Relaxed structures: Pm-3m PaIr3(111) on Fm-3m Pt(111)

1 cell of PaIr3(111) on 4 of Pt(111), with [1-10] along [10-1]; the film is strained by −2.8% and −2.8% in the plane and +2.8% along its normal. The learned potential PET-MAD placed the film on the substrate, for up to three pairs of terminations. DFT then relaxed up to 6 Å on each side of the interface, with the rest of the substrate held and the rest of the film rigid, and the same atoms of each slab alone.

The interface (15 Ir, 5 Pa and 24 Pt atoms), relaxed in r2SCAN+rVV10:
44
Lattice="5.5655 0 0 -2.7828 4.8199 0 0 0 38.4" pbc="T T F"
Pt 1.393 0.808 7.479
Pt 4.176 0.808 7.479
Pt 0.002 3.218 7.479
Pt 2.785 3.218 7.479
Pt 0.001 1.607 9.77
Pt 2.784 1.607 9.77
Pt -1.39 4.017 9.77
Pt 1.392 4.017 9.77
Pt 0 0 12.022
Pt 2.783 0 12.022
Pt -1.391 2.41 12.022
Pt 1.391 2.41 12.022
Pt 1.375 0.821 14.261
Pt 4.158 0.813 14.302
Pt -0.011 3.22 14.265
Pt 2.76 3.22 14.261
Pt -1.413 4.031 16.483
Pt -0.02 1.619 16.567
Pt 2.764 1.619 16.561
Pt 1.372 4.03 16.567
Pt 1.388 2.414 18.823
Pt -1.397 2.433 18.864
Pt -2.775 4.818 18.867
Pt -0.021 4.817 18.864
Ir 1.38 0.826 21.193
Pa 4.163 0.812 21.189
Ir 0.003 3.214 21.186
Ir 2.76 3.216 21.194
Pa -1.401 4.026 23.536
Ir -0.01 1.616 23.565
Ir 2.772 1.616 23.565
Ir 1.382 4.026 23.565
Ir 2.77 0.013 25.933
Ir 5.551 0.012 25.933
Pa 1.378 2.422 25.932
Ir 4.161 2.42 25.93
Ir 1.377 0.799 28.311
Ir -0.027 3.228 28.311
Ir 2.779 3.229 28.314
Pa 4.159 0.81 28.419
Ir -0.007 1.615 30.715
Ir 2.761 1.613 30.711
Ir 1.365 4.017 30.704
Pa -1.413 4.014 30.838

The strained slab of Pm-3m PaIr3(111) alone (15 Ir and 5 Pa atoms), relaxed in r2SCAN+rVV10:
20
Lattice="5.5655 0 0 -2.7828 4.8199 0 0 0 23.04" pbc="T T F"
Pa 4.194 0.797 6.614
Ir 1.412 0.777 6.845
Ir 0.003 3.216 6.85
Ir 2.82 3.219 6.847
Pa -1.383 4.02 9.122
Ir 0.003 1.607 9.166
Ir 2.796 1.607 9.163
Ir 1.4 4.027 9.166
Ir 0.005 0.005 11.519
Ir 2.79 0.006 11.519
Ir -1.385 2.413 11.515
Pa 1.397 2.415 11.518
Ir 1.396 0.793 13.897
Ir -0.007 3.221 13.896
Ir 2.798 3.222 13.899
Pa 4.179 0.803 14.005
Ir 0.013 1.609 16.301
Ir 2.781 1.606 16.296
Ir 1.384 4.01 16.29
Pa -1.393 4.007 16.424
